Relaxed structures from a DFT study of one Pt atom on free-standing monolayer 1H-MoSe2 with O in place of one Se of the upper face

They can include metastable forms and reference structures, such as a clean host or a free molecule. Learned potentials proposed many of the starting structures, and made any amorphous part.

A slab (Mo27OPtSe53), relaxed in r2SCAN+rVV10:
82
Lattice="14.8664 8.5831 0 -14.8664 8.5831 0 0 0 17" pbc="T T F"
Se 0.002 0.002 6.118
Se -1.653 2.839 6.318
Se 1.67 2.855 6.291
Se 4.977 2.874 6.33
Se -9.899 5.722 6.316
Se -6.595 5.728 6.341
Se -3.295 5.714 6.346
Se 0.006 5.734 6.316
Se 3.314 5.723 6.333
Se -11.56 8.603 6.291
Se -8.253 8.592 6.333
Se 1.663 8.592 6.341
Se 3.3 11.456 6.346
Se 1.631 14.316 6.318
Se -4.95 2.857 6.353
Se 6.625 5.734 6.366
Se -4.94 8.592 6.359
Se -1.651 8.593 6.354
Se 4.97 8.593 6.359
Se 8.281 8.586 6.385
Se 11.582 8.558 6.427
Se 6.616 11.441 6.354
Se -6.588 11.455 6.366
Se -3.291 11.463 6.385
Se -0.002 11.452 6.353
Se -1.665 14.335 6.427
Se 9.949 5.745 6.453
Mo -1.503 0.917 7.945
Mo 1.571 0.908 7.897
Mo 0.043 15.407 7.946
Mo -6.601 3.828 8.006
Mo -3.286 3.799 8.001
Mo 0.016 3.807 7.952
Mo 3.304 3.799 7.977
Mo 6.609 3.816 8.016
Mo -11.561 6.695 7.952
Mo -8.261 6.683 7.986
Mo -4.944 6.674 8.005
Mo -1.639 6.669 7.995
Mo 1.657 6.671 7.986
Mo 4.949 6.676 8.008
Mo -9.925 9.546 7.977
Mo -6.611 9.532 8.008
Mo -3.292 9.543 8.028
Mo 0.014 9.536 8.006
Mo 3.307 9.548 8.005
Mo 6.618 9.545 8.028
Mo 9.921 9.568 8.039
Mo -1.62 12.392 8.039
Mo 1.647 12.422 8.001
Mo 4.956 12.413 7.995
Mo 8.245 6.692 8.054
Mo 11.585 6.689 8.12
Mo -4.949 12.379 8.054
O 0.049 0.028 8.955
Se -1.577 2.824 9.626
Se 1.628 2.788 9.602
Se 4.938 2.851 9.65
Se -9.926 5.748 9.636
Se 0.015 5.697 9.636
Se 3.289 5.699 9.648
Se -11.638 8.6 9.602
Se -8.287 8.583 9.648
Se 1.656 14.389 9.626
Se -4.948 2.899 9.677
Se -6.612 5.738 9.656
Se -3.283 5.71 9.657
Se 6.57 5.721 9.682
Se -4.954 8.577 9.668
Se -1.634 8.57 9.665
Se 1.663 8.572 9.656
Se 4.951 8.588 9.668
Se 8.275 8.606 9.7
Se 11.675 8.784 9.734
Se -6.627 11.414 9.682
Se -3.276 11.447 9.7
Se 0.036 11.432 9.677
Se 3.303 11.47 9.657
Se 6.605 11.467 9.665
Se -1.422 14.302 9.734
Se 9.756 5.633 9.796
Pt 11.581 6.687 10.882

A slab (Mo27OPtSe53), relaxed in r2SCAN+rVV10:
82
Lattice="14.8664 8.5831 0 -14.8664 8.5831 0 0 0 17" pbc="T T F"
Se -0.053 0.03 6.182
Se 1.645 2.85 6.344
Se -9.91 5.721 6.343
Se -11.578 8.6 6.314
Se -1.647 14.315 6.344
Se 1.629 14.309 6.314
Se -4.949 2.857 6.419
Se 4.949 2.869 6.353
Se -6.607 5.713 6.382
Se -3.307 5.7 6.398
Se -0.007 5.723 6.365
Se 3.3 5.715 6.364
Se 6.608 5.731 6.372
Se 9.906 5.727 6.365
Se -8.27 8.583 6.356
Se -4.959 8.581 6.371
Se -1.66 8.577 6.372
Se 1.649 8.59 6.358
Se 4.955 8.586 6.371
Se 8.276 8.596 6.398
Se -6.615 11.442 6.358
Se -3.3 11.449 6.363
Se -0.01 11.445 6.353
Se 6.614 11.447 6.382
Se 3.297 11.453 6.356
Se -1.665 2.811 6.461
Se 11.599 8.618 6.461
Mo -13.296 9.476 7.932
Mo 0.011 15.359 7.932
Mo 0.022 3.823 8.03
Mo 3.292 3.795 8.016
Mo 6.599 3.813 8.018
Mo -11.586 6.688 7.972
Mo -8.276 6.68 8.017
Mo -4.963 6.683 8.038
Mo -1.651 6.676 8.039
Mo 1.653 6.683 8.016
Mo 4.947 6.673 8.026
Mo 8.259 6.674 8.039
Mo -9.939 9.54 8
Mo -6.623 9.537 8.018
Mo -3.306 9.545 8.026
Mo -0.004 9.543 8.018
Mo 3.295 9.549 8.018
Mo 6.596 9.539 8.038
Mo -4.962 12.392 8.016
Mo -1.641 12.417 8.016
Mo 1.635 12.419 8
Mo 4.943 12.409 8.017
Mo -3.3 15.234 8.03
Mo -1.533 0.884 8.084
Mo -6.612 3.817 8.058
Mo -3.319 3.813 8.087
Mo 9.904 9.55 8.087
O -14.786 8.536 8.971
Se -11.642 8.583 9.633
Se 1.612 14.373 9.633
Se 1.628 2.767 9.654
Se -4.968 2.867 9.742
Se -9.95 5.744 9.659
Se -6.63 5.741 9.694
Se 0.025 5.742 9.686
Se 3.292 5.704 9.675
Se 6.596 5.715 9.684
Se -3.316 5.753 9.71
Se -8.293 8.59 9.669
Se -4.968 8.6 9.683
Se -1.652 8.595 9.685
Se 1.649 8.593 9.675
Se 4.934 8.584 9.684
Se 8.225 8.577 9.71
Se -9.925 11.433 9.67
Se -6.617 11.44 9.675
Se -3.294 11.463 9.675
Se 0.002 11.461 9.67
Se 3.28 11.469 9.669
Se 6.58 11.453 9.694
Se -4.961 14.272 9.686
Se -1.583 14.372 9.654
Se -1.587 3.054 9.813
Se 11.428 8.429 9.813
Pt -1.671 0.964 10.818

A slab (Mo27OPtSe53), relaxed in r2SCAN+rVV10:
82
Lattice="14.8664 8.5831 0 -14.8664 8.5831 0 0 0 17" pbc="T T F"
Se -0.001 17.149 6.118
Se -11.583 8.583 6.317
Se -8.272 8.568 6.346
Se 8.27 8.567 6.346
Se 11.581 8.583 6.317
Se -6.61 11.418 6.341
Se -3.301 11.422 6.332
Se -0.001 11.407 6.329
Se 3.298 11.422 6.332
Se 6.608 11.418 6.341
Se -4.963 14.282 6.316
Se -1.638 14.279 6.29
Se 1.636 14.279 6.29
Se 4.961 14.282 6.316
Se -1.621 2.844 6.428
Se 1.619 2.844 6.428
Se -6.601 5.704 6.354
Se -3.295 5.689 6.385
Se 3.293 5.689 6.385
Se 6.599 5.704 6.354
Se -1.654 8.549 6.366
Se 1.652 8.548 6.365
Se -4.958 8.553 6.359
Se 4.955 8.553 6.359
Se -9.92 11.429 6.354
Se 9.917 11.429 6.354
Se -0.001 5.663 6.453
Mo -13.322 9.413 7.945
Mo 13.32 9.412 7.945
Mo -0.001 15.337 7.896
Mo -3.326 3.777 8.04
Mo 3.323 3.777 8.04
Mo -4.957 6.65 8.027
Mo 4.955 6.65 8.027
Mo -8.273 6.655 7.995
Mo 8.271 6.655 7.995
Mo -9.935 9.517 8.001
Mo -6.616 9.515 8.005
Mo -3.307 9.53 8.007
Mo -0.001 9.521 8.015
Mo 3.305 9.53 8.007
Mo 6.614 9.515 8.005
Mo 9.933 9.517 8.001
Mo -8.252 12.373 8.006
Mo -4.949 12.383 7.986
Mo -1.638 12.392 7.976
Mo 1.636 12.392 7.976
Mo 4.947 12.383 7.986
Mo 8.25 12.373 8.006
Mo -3.289 15.235 7.952
Mo 3.287 15.235 7.952
Mo -0.001 3.775 8.121
Mo -1.672 6.668 8.053
Mo 1.67 6.668 8.053
O -0.001 17.095 8.955
Se -11.634 8.524 9.627
Se 11.632 8.524 9.627
Se -3.291 11.455 9.648
Se -0.001 11.451 9.649
Se 3.289 11.455 9.648
Se -4.926 14.292 9.636
Se -1.6 14.349 9.601
Se 1.598 14.349 9.601
Se 4.924 14.292 9.636
Se -1.77 2.649 9.735
Se 1.768 2.65 9.735
Se -6.629 5.701 9.665
Se -3.316 5.685 9.699
Se 3.313 5.685 9.699
Se 6.627 5.7 9.665
Se -8.282 8.559 9.657
Se -4.963 8.572 9.668
Se -1.67 8.603 9.682
Se 1.667 8.603 9.682
Se 4.96 8.572 9.668
Se 8.28 8.559 9.657
Se -9.883 11.406 9.677
Se -6.593 11.427 9.656
Se 6.59 11.427 9.656
Se 9.88 11.406 9.677
Se -0.001 5.888 9.796
Pt -0.001 3.779 10.882

A slab (Mo27OPtSe53), relaxed in r2SCAN+rVV10:
82
Lattice="14.8664 8.5831 0 -14.8664 8.5831 0 0 0 17" pbc="T T F"
Pt -0.001 2.024 6.018
Se -0.001 17.118 7.312
Se -1.695 2.867 7.553
Se 1.692 2.867 7.553
Se -0.001 5.735 7.616
Se -11.562 8.591 7.583
Se 11.56 8.591 7.583
Se -9.887 11.453 7.643
Se 9.885 11.453 7.643
Se -4.957 14.3 7.637
Se -1.636 14.283 7.608
Se 1.634 14.283 7.608
Se 4.954 14.3 7.637
Se -6.616 5.727 7.665
Se -3.322 5.728 7.654
Se 3.32 5.728 7.654
Se 6.613 5.727 7.665
Se -8.264 8.587 7.656
Se -4.962 8.586 7.671
Se -1.658 8.581 7.661
Se 1.655 8.581 7.661
Se 4.959 8.586 7.671
Se 8.262 8.587 7.656
Se -6.6 11.444 7.664
Se -3.3 11.439 7.659
Se -0.001 11.427 7.651
Se 3.297 11.439 7.659
Se 6.597 11.444 7.664
Mo -0.001 3.797 9.23
Mo -13.32 9.468 9.155
Mo 13.318 9.468 9.155
Mo -0.001 15.344 9.208
Mo -3.329 3.806 9.299
Mo 3.327 3.806 9.298
Mo -8.279 6.68 9.312
Mo -4.961 6.676 9.324
Mo -1.651 6.659 9.303
Mo 1.649 6.659 9.303
Mo 4.959 6.676 9.324
Mo 8.276 6.68 9.312
Mo -9.941 9.544 9.288
Mo -6.617 9.54 9.324
Mo -3.304 9.538 9.324
Mo -0.001 9.53 9.318
Mo 3.302 9.538 9.324
Mo 6.615 9.54 9.324
Mo 9.939 9.544 9.288
Mo -8.251 12.398 9.319
Mo -4.943 12.405 9.314
Mo -1.638 12.405 9.302
Mo 1.636 12.405 9.302
Mo 4.941 12.405 9.314
Mo 8.249 12.398 9.319
Mo -3.277 15.27 9.257
Mo 3.275 15.27 9.258
O -0.001 17.157 10.16
Se -1.613 2.767 10.866
Se 1.611 2.767 10.866
Se -0.001 5.665 10.935
Se -11.683 8.599 10.892
Se 11.68 8.599 10.892
Se -1.599 14.376 10.918
Se 1.597 14.376 10.918
Se -6.624 5.726 10.975
Se -3.299 5.698 10.969
Se 3.297 5.698 10.968
Se 6.622 5.726 10.975
Se 9.955 5.747 10.952
Se -8.3 8.591 10.965
Se -4.962 8.585 10.982
Se -1.651 8.564 10.972
Se 1.649 8.564 10.972
Se 4.96 8.585 10.982
Se 8.298 8.591 10.965
Se -9.919 11.434 10.966
Se 9.917 11.434 10.967
Se -6.598 11.452 10.978
Se -3.286 11.461 10.973
Se -0.001 11.451 10.969
Se 3.284 11.461 10.973
Se 6.595 11.452 10.978
Se 4.909 14.33 10.952

A slab (Mo27OPtSe53), relaxed in r2SCAN+rVV10:
82
Lattice="14.8664 8.5831 0 -14.8664 8.5831 0 0 0 17" pbc="T T F"
Se -14.762 8.521 6.433
Se 4.949 2.859 6.72
Se -9.864 5.694 6.724
Se 3.297 5.711 6.748
Se -11.521 8.586 6.665
Se -8.242 8.559 6.729
Se 1.654 8.594 6.73
Se -6.617 11.436 6.73
Se -0.001 11.449 6.719
Se 3.333 11.44 6.729
Se -3.298 11.454 6.747
Se 1.671 14.266 6.664
Se 1.609 2.884 6.763
Se -6.564 5.674 6.832
Se -0.022 5.726 6.823
Se 6.601 5.726 6.768
Se 9.895 5.738 6.821
Se -4.947 8.569 6.778
Se -1.659 8.586 6.767
Se 4.972 8.582 6.778
Se 6.671 11.43 6.832
Se -1.693 14.328 6.761
Se -3.298 5.706 6.872
Se 8.277 8.586 6.872
Se -1.66 2.864 7.021
Se 11.556 8.587 7.018
Se -4.864 2.809 7.104
Mo -11.554 6.67 8.328
Mo -13.234 9.448 8.285
Mo 0.067 15.317 8.284
Mo 3.303 3.78 8.398
Mo -8.257 6.678 8.416
Mo 1.67 6.712 8.408
Mo 4.934 6.654 8.42
Mo 13.579 9.323 8.384
Mo -9.912 9.528 8.367
Mo -6.624 9.539 8.399
Mo 3.293 9.549 8.399
Mo -3.297 9.566 8.42
Mo 0.009 9.561 8.395
Mo -8.277 12.378 8.396
Mo -4.978 12.363 8.407
Mo -1.623 12.414 8.396
Mo 1.659 12.402 8.366
Mo 4.955 12.394 8.416
Mo 0.054 3.873 8.537
Mo -4.953 6.71 8.489
Mo -1.662 6.742 8.487
Mo 8.198 6.651 8.486
Mo 6.579 9.516 8.489
Mo -3.326 15.181 8.533
Mo -6.63 3.828 8.554
Mo -3.26 4.016 8.732
Mo 9.761 9.399 8.731
O 0.193 17.052 9.347
Pt -2.799 1.618 9.874
Se -9.944 5.741 10.041
Se -11.604 8.559 9.993
Se -9.92 11.408 10.048
Se 0.026 11.469 10.047
Se 1.652 14.351 9.992
Se 1.685 2.739 10.053
Se 3.289 5.687 10.064
Se 6.539 5.66 10.095
Se -6.646 5.783 10.143
Se 0.071 5.859 10.114
Se -8.286 8.592 10.053
Se 1.656 8.62 10.062
Se 4.883 8.561 10.088
Se -4.973 8.657 10.088
Se -1.632 8.674 10.095
Se -6.638 11.422 10.062
Se 6.535 11.446 10.143
Se -3.282 11.473 10.063
Se 3.282 11.462 10.053
Se -5.037 14.175 10.113
Se -1.53 14.335 10.051
Se -5.069 2.927 10.33
Se -3.316 5.955 10.256
Se 8.053 8.477 10.256
Se -1.447 3.424 10.567
Se 11.183 8.124 10.562

A slab (Mo27OPtSe53), relaxed in r2SCAN+rVV10:
82
Lattice="14.8664 8.5831 0 -14.8664 8.5831 0 0 0 17" pbc="T T F"
Se 0.184 17.007 6.644
Se 1.946 14.121 6.732
Se 1.614 2.815 6.949
Se -9.765 5.689 6.909
Se 9.756 5.69 6.883
Se -0.024 5.83 6.928
Se -3.336 5.927 6.913
Se -11.472 8.559 6.889
Se -8.232 8.611 6.943
Se 8.136 8.567 6.944
Se 11.379 8.559 6.918
Se 3.374 11.375 6.938
Se 0.014 11.472 6.924
Se -1.604 14.411 6.942
Se -5.005 2.934 7.001
Se 4.93 2.867 6.953
Se -1.682 3.103 6.975
Se 3.248 5.701 6.98
Se 6.529 5.721 6.981
Se -6.564 5.774 6.964
Se 4.911 8.546 6.967
Se 1.64 8.605 6.958
Se -4.963 8.692 6.958
Se -1.662 8.677 6.966
Se 6.623 11.422 6.968
Se -6.65 11.471 6.966
Se -3.306 11.529 6.953
Mo 0.5 15.101 8.42
Mo -11.439 6.607 8.528
Mo 13.423 7.998 8.463
Mo -13.2 9.387 8.502
Pt -2.541 1.591 8.62
Mo 3.26 3.765 8.613
Mo 6.561 3.818 8.63
Mo -6.631 3.864 8.628
Mo 0.054 3.969 8.602
Mo -3.375 4.138 8.623
Mo 11.293 6.568 8.594
Mo -8.21 6.709 8.605
Mo 1.609 6.715 8.626
Mo 4.888 6.66 8.641
Mo 8.189 6.675 8.636
Mo -4.947 6.809 8.627
Mo -1.676 6.777 8.622
Mo -9.897 9.53 8.594
Mo 3.297 9.518 8.625
Mo 6.544 9.504 8.639
Mo 9.687 9.516 8.638
Mo -6.624 9.586 8.624
Mo -3.313 9.64 8.621
Mo 0.009 9.602 8.611
Mo -4.998 12.441 8.62
Mo 1.728 12.376 8.564
Mo 4.992 12.387 8.601
Mo -1.611 12.459 8.578
O 0.264 16.856 9.515
Se -1.526 14.503 10.106
Se 1.571 2.713 10.202
Se -9.836 5.72 10.248
Se -11.57 8.527 10.206
Se 0.025 11.521 10.245
Se 4.909 2.836 10.275
Se -5.002 2.939 10.263
Se -1.668 3.1 10.253
Se 3.231 5.677 10.279
Se 6.534 5.711 10.295
Se -6.587 5.784 10.279
Se -0.025 5.807 10.307
Se -3.333 5.925 10.338
Se 11.454 8.546 10.287
Se -8.266 8.605 10.277
Se 1.629 8.617 10.286
Se 4.898 8.558 10.307
Se 8.142 8.568 10.337
Se -4.962 8.698 10.293
Se -1.653 8.686 10.273
Se 3.336 11.43 10.261
Se 6.599 11.446 10.281
Se -6.642 11.47 10.287
Se -3.273 11.555 10.261
Se 1.847 14.25 10.274
Se 9.8 5.697 10.356

A slab (Mo27OPtSe53), relaxed in r2SCAN+rVV10:
82
Lattice="14.8664 8.5831 0 -14.8664 8.5831 0 0 0 17" pbc="T T F"
Se -1.656 3.614 6.383
Se 0.15 17.034 6.849
Se 1.719 2.843 6.979
Se -11.475 8.552 7.049
Se 9.853 11.432 7.044
Se -9.866 5.703 7.122
Se -6.599 5.758 7.117
Se 3.303 5.751 7.117
Se -3.353 5.885 7.085
Se 0.048 5.902 7.065
Se 8.184 8.544 7.139
Se 11.396 8.454 7.109
Se -8.222 8.593 7.145
Se -9.88 11.447 7.117
Se 6.586 11.435 7.13
Se 1.724 14.228 7.07
Pt -1.638 1.486 7.246
Se 6.583 5.713 7.17
Se -4.943 8.65 7.187
Se 1.639 8.648 7.174
Se 4.92 8.582 7.163
Se -1.658 8.687 7.171
Se -6.602 11.447 7.199
Se 3.302 11.437 7.176
Se -3.288 11.504 7.24
Se -0.024 11.495 7.219
Se -5.013 14.255 7.179
Se -1.654 14.369 7.264
Mo -0.029 3.815 8.506
Mo -3.263 3.813 8.554
Mo -13.198 9.474 8.618
Mo -6.602 3.833 8.747
Mo 3.282 3.802 8.723
Mo 0.231 15.297 8.749
Mo 6.582 3.809 8.827
Mo -11.533 6.658 8.751
Mo -8.243 6.68 8.792
Mo -4.966 6.707 8.803
Mo -1.649 6.729 8.753
Mo 1.661 6.703 8.79
Mo 4.926 6.667 8.815
Mo 8.219 6.651 8.841
Mo -9.909 9.531 8.768
Mo -6.614 9.541 8.845
Mo 3.296 9.544 8.84
Mo 6.576 9.533 8.804
Mo 9.831 9.544 8.763
Mo 1.674 12.422 8.84
Mo 4.97 12.402 8.806
Mo 11.391 6.66 8.896
Mo -3.298 9.577 8.87
Mo -0.003 9.574 8.859
Mo -4.982 12.4 8.885
Mo -1.638 12.461 8.894
Mo 13.314 8.682 9.181
O -14.605 8.494 9.833
Se -1.601 2.64 10.172
Se 1.539 2.789 10.25
Se -4.877 2.902 10.324
Se -3.265 5.629 10.341
Se -0.024 5.61 10.319
Se 4.886 2.848 10.432
Se -9.896 5.738 10.444
Se -6.596 5.71 10.447
Se 3.263 5.671 10.441
Se -11.616 8.595 10.374
Se 6.64 11.46 10.443
Se 6.554 5.711 10.49
Se -8.291 8.577 10.465
Se -4.955 8.577 10.502
Se -1.647 8.568 10.495
Se 1.645 8.572 10.494
Se 4.942 8.574 10.482
Se 8.21 8.599 10.461
Se -6.656 11.43 10.514
Se -3.294 11.485 10.545
Se 0.019 11.489 10.526
Se 3.329 11.458 10.488
Se 1.731 14.346 10.497
Se -1.563 14.509 10.455
Se 9.812 5.69 10.572
Se 11.34 8.555 10.617

A slab (Mo27OPtSe53), relaxed in r2SCAN+rVV10:
82
Lattice="14.8664 8.5831 0 -14.8664 8.5831 0 0 0 17" pbc="T T F"
Se -2.371 14.665 6.324
Pt -0.425 13.624 6.798
Se 0.054 0.083 6.954
Se 1.878 14.387 7.102
Se 9.739 5.689 7.218
Se 11.518 8.749 7.177
Se 0.047 11.228 7.16
Se -3.335 11.375 7.234
Se -4.975 2.908 7.313
Se -1.647 2.9 7.251
Se 1.691 2.885 7.268
Se -9.83 5.727 7.312
Se -3.299 5.717 7.34
Se 0.014 5.725 7.322
Se 3.315 5.709 7.35
Se 6.564 5.722 7.332
Se -1.649 8.532 7.333
Se 1.691 8.524 7.329
Se -11.507 8.627 7.276
Se -8.246 8.581 7.345
Se -4.964 8.553 7.34
Se 4.963 8.577 7.347
Se 8.234 8.607 7.314
Se -9.895 11.45 7.332
Se -6.64 11.412 7.313
Se 3.329 11.434 7.295
Se 6.619 11.448 7.341
Se -6.59 5.728 7.358
Mo 11.513 6.726 8.672
Mo 0.151 15.423 8.694
Mo -1.533 0.898 8.77
Mo 1.565 0.919 8.826
Mo -1.605 12.272 8.812
Mo 1.601 12.443 8.839
Mo 0.017 3.79 8.935
Mo -11.511 6.695 8.93
Mo 9.923 9.571 8.937
Mo -4.946 12.394 8.898
Mo -6.603 3.82 9.009
Mo -3.291 3.789 8.968
Mo 3.31 3.789 8.988
Mo 6.611 3.819 8.993
Mo -1.639 6.644 8.997
Mo 1.662 6.646 9.005
Mo -8.242 6.683 9.011
Mo -4.938 6.663 9.015
Mo 4.95 6.673 9.014
Mo 8.233 6.686 8.958
Mo -6.602 9.53 9
Mo -3.307 9.528 8.967
Mo 0.038 9.48 8.976
Mo 3.303 9.531 8.983
Mo 6.61 9.546 8.999
Mo -9.907 9.55 8.986
Mo 4.964 12.417 8.975
O -14.854 8.579 9.788
Se -1.576 14.379 10.195
Se 11.685 8.531 10.448
Se -1.599 2.72 10.547
Se -0.012 11.464 10.539
Se -4.858 14.346 10.493
Se 1.582 14.41 10.491
Se 1.613 2.755 10.584
Se -9.924 5.736 10.641
Se 0.006 5.661 10.643
Se -11.662 8.601 10.571
Se -1.646 8.576 10.634
Se 8.302 8.588 10.627
Se 9.94 11.423 10.641
Se -6.56 11.471 10.621
Se -3.266 11.488 10.559
Se 3.229 11.507 10.567
Se -6.595 5.721 10.676
Se -3.277 5.676 10.656
Se 3.303 5.684 10.667
Se 6.629 5.728 10.656
Se -8.267 8.597 10.664
Se -4.935 8.59 10.657
Se 1.67 8.566 10.658
Se 4.952 8.599 10.659
Se -9.905 11.439 10.656
Se 6.593 11.453 10.657

A slab (Mo27OPtSe53), relaxed in r2SCAN+rVV10:
82
Lattice="14.8664 8.5831 0 -14.8664 8.5831 0 0 0 17" pbc="T T F"
Pt 0 15.214 6.144
Se 0 0.226 7.096
Se -1.809 14.204 7.345
Se 1.808 14.205 7.344
Se -11.549 8.613 7.432
Se 11.547 8.612 7.432
Se -4.968 2.876 7.511
Se -1.679 2.889 7.46
Se 1.677 2.889 7.461
Se 4.965 2.876 7.511
Se -9.861 5.713 7.483
Se -6.596 5.724 7.535
Se -3.309 5.725 7.532
Se -0.001 5.734 7.508
Se 3.307 5.725 7.532
Se 6.594 5.724 7.535
Se 9.859 5.713 7.483
Se -8.253 8.587 7.522
Se -4.961 8.574 7.543
Se -1.661 8.571 7.531
Se 1.658 8.571 7.531
Se 4.958 8.574 7.542
Se 8.25 8.587 7.522
Se -6.615 11.438 7.53
Se -3.324 11.41 7.507
Se -0.001 11.412 7.477
Se 3.322 11.41 7.507
Se 6.613 11.438 7.529
Mo -0.001 15.384 8.9
Mo -1.56 0.904 9.014
Mo 1.558 0.904 9.015
Mo -0.001 3.793 9.125
Mo -11.552 6.699 9.08
Mo 11.55 6.699 9.08
Mo -9.935 9.545 9.147
Mo 9.933 9.545 9.147
Mo -1.64 12.39 9.121
Mo 1.638 12.39 9.12
Mo -6.607 3.814 9.188
Mo -3.302 3.797 9.167
Mo 3.3 3.798 9.168
Mo 6.605 3.814 9.189
Mo -8.261 6.678 9.178
Mo -4.953 6.669 9.202
Mo -1.65 6.662 9.187
Mo 1.647 6.662 9.187
Mo 4.951 6.67 9.201
Mo 8.259 6.677 9.178
Mo -6.614 9.537 9.193
Mo -3.307 9.533 9.192
Mo -0.001 9.535 9.172
Mo 3.304 9.533 9.191
Mo 6.612 9.537 9.193
Mo -4.951 12.405 9.166
Mo 4.949 12.405 9.166
O -0.001 17.131 9.965
Se -11.676 8.585 10.74
Se 11.674 8.585 10.739
Se -1.559 14.418 10.655
Se 1.558 14.418 10.654
Se -1.609 2.752 10.763
Se 1.606 2.753 10.763
Se -9.959 5.748 10.803
Se -6.618 5.721 10.85
Se -3.291 5.691 10.846
Se -0.001 5.672 10.826
Se 3.289 5.692 10.846
Se 6.616 5.721 10.85
Se 9.957 5.748 10.803
Se -8.298 8.589 10.831
Se -1.645 8.579 10.842
Se 1.643 8.579 10.842
Se 8.296 8.589 10.831
Se -9.929 11.427 10.831
Se 9.926 11.427 10.831
Se -6.597 11.454 10.841
Se -3.277 11.476 10.82
Se -0.001 11.475 10.801
Se 3.275 11.477 10.819
Se 6.595 11.454 10.841
Se -4.958 8.585 10.856
Se 4.956 8.585 10.855

A slab (Mo27OPtSe53), relaxed in r2SCAN+rVV10:
82
Lattice="14.8664 8.5831 0 -14.8664 8.5831 0 0 0 17" pbc="T T F"
Se -4.971 2.885 6.544
Se -1.685 2.943 6.545
Se -9.901 5.725 6.543
Se -6.609 5.748 6.545
Se 8.231 8.58 6.541
Se 11.518 8.591 6.531
Se 3.303 11.435 6.547
Se 6.599 11.444 6.54
Se -0.063 0.038 6.631
Se 1.639 2.801 6.63
Se 4.944 2.869 6.582
Se 0 5.718 6.587
Se 3.29 5.699 6.582
Se 6.601 5.721 6.568
Se 9.931 5.739 6.578
Se -3.317 5.763 6.561
Se -11.572 8.595 6.58
Se -8.257 8.605 6.559
Se -4.95 8.624 6.564
Se -1.653 8.6 6.575
Se 1.641 8.579 6.57
Se 4.94 8.567 6.556
Se -6.602 11.47 6.572
Se -3.283 11.481 6.587
Se -0.01 11.456 6.578
Se -1.602 14.346 6.608
Se 1.652 14.304 6.567
Mo -1.779 1.07 8.177
Mo -6.623 3.832 8.197
Mo 6.605 3.822 8.232
Mo -3.343 3.863 8.222
Mo -11.538 6.665 8.215
Mo -8.256 6.687 8.207
Mo -4.968 6.711 8.214
Mo -1.66 6.693 8.232
Mo 1.651 6.678 8.237
Mo 4.947 6.669 8.227
Mo 8.253 6.688 8.218
Mo 11.577 6.713 8.24
Mo -9.901 9.539 8.232
Mo -0.002 9.546 8.233
Mo 3.301 9.534 8.215
Mo 6.593 9.537 8.205
Mo 9.867 9.538 8.197
Mo -6.606 9.56 8.223
Mo -3.298 9.564 8.234
Mo -4.948 12.418 8.237
Mo 1.669 12.383 8.22
Mo 4.956 12.396 8.201
Mo -0.018 3.814 8.256
Mo 3.294 3.799 8.254
Mo -13.205 9.433 8.281
Mo -1.634 12.434 8.255
Mo 0.085 15.281 8.268
O 0.536 16.801 9.566
Se 1.627 2.795 9.908
Se -1.7 2.979 9.933
Se -9.892 5.713 9.869
Se -6.614 5.734 9.864
Se -0.001 5.745 9.894
Se 3.298 5.716 9.897
Se 6.608 5.731 9.884
Se 9.913 5.747 9.884
Se -3.335 5.768 9.88
Se -11.509 8.549 9.905
Se -8.245 8.586 9.879
Se -4.959 8.61 9.882
Se -1.653 8.6 9.893
Se 1.655 8.592 9.886
Se 4.951 8.583 9.874
Se 8.237 8.593 9.872
Se 11.506 8.607 9.882
Se -9.907 11.443 9.897
Se 3.321 11.435 9.872
Se 6.602 11.448 9.858
Se -6.605 11.46 9.889
Se -3.294 11.473 9.899
Se 0.015 11.454 9.894
Se 9.871 11.455 9.855
Se 1.711 14.261 9.89
Se -1.607 14.381 9.906
Pt -0.719 0.787 10.469

A slab (Mo27OPtSe53), relaxed in r2SCAN+rVV10:
82
Lattice="14.8664 8.5831 0 -14.8664 8.5831 0 0 0 17" pbc="T T F"
Se -14.622 8.508 6.633
Se 7.972 8.431 6.848
Se 11.26 8.443 6.85
Se -11.329 8.505 6.788
Se 1.768 2.874 6.895
Se -1.578 3.013 6.885
Se 6.516 5.634 6.944
Se -9.809 5.665 6.912
Se -6.525 5.673 6.948
Se 3.283 5.728 6.947
Se 0.046 5.847 6.905
Se -3.255 5.865 6.87
Se -8.148 8.533 6.924
Se 1.638 8.641 6.949
Se -9.868 11.396 6.919
Se -6.598 11.405 6.943
Se 3.321 11.448 6.941
Se 6.629 11.401 6.95
Se 0.003 11.499 6.95
Se -5.058 14.237 6.945
Se 1.727 14.278 6.863
Se -1.624 14.376 6.93
Se -4.904 8.61 6.962
Se 4.857 8.558 6.957
Se -1.622 8.657 6.964
Se 9.979 11.342 7.016
Se -3.283 11.484 6.963
Pt -0.627 1.329 8.396
Mo -12.937 9.383 8.433
Mo -11.47 6.661 8.524
Mo 0.134 15.32 8.478
Mo 3.352 3.787 8.574
Mo 0.109 3.984 8.558
Mo -3.23 4.107 8.597
Mo -8.178 6.637 8.59
Mo 4.904 6.642 8.617
Mo 8.117 6.598 8.609
Mo 11.47 6.624 8.573
Mo -4.893 6.693 8.614
Mo -1.617 6.737 8.612
Mo 1.647 6.737 8.612
Mo 9.49 9.218 8.593
Mo -9.82 9.465 8.563
Mo -6.567 9.519 8.613
Mo 6.504 9.481 8.616
Mo -3.269 9.583 8.625
Mo 0.017 9.604 8.62
Mo 3.266 9.561 8.62
Mo 11.787 10.156 8.551
Mo -8.265 12.328 8.605
Mo -4.984 12.37 8.614
Mo 1.685 12.438 8.586
Mo 4.99 12.372 8.596
Mo 8.284 12.353 8.606
Mo -1.629 12.482 8.603
O -14.495 8.52 9.479
Se 1.712 2.76 10.152
Se -1.544 2.884 10.216
Se -9.864 5.705 10.227
Se -11.462 8.519 10.227
Se 9.998 11.331 10.171
Se -9.903 11.368 10.243
Se 1.695 14.385 10.203
Se -1.563 14.482 10.182
Se 6.521 5.625 10.28
Se -6.545 5.677 10.259
Se 3.272 5.682 10.26
Se -3.253 5.841 10.348
Se 0.043 5.783 10.287
Se -8.201 8.534 10.258
Se 11.325 8.463 10.278
Se -4.916 8.604 10.277
Se -1.618 8.648 10.28
Se 1.637 8.632 10.291
Se 4.861 8.557 10.283
Se -6.608 11.408 10.282
Se 6.622 11.417 10.264
Se -3.273 11.508 10.27
Se 0.017 11.534 10.261
Se 3.31 11.484 10.265
Se -5.028 14.261 10.255
Se 7.998 8.436 10.367
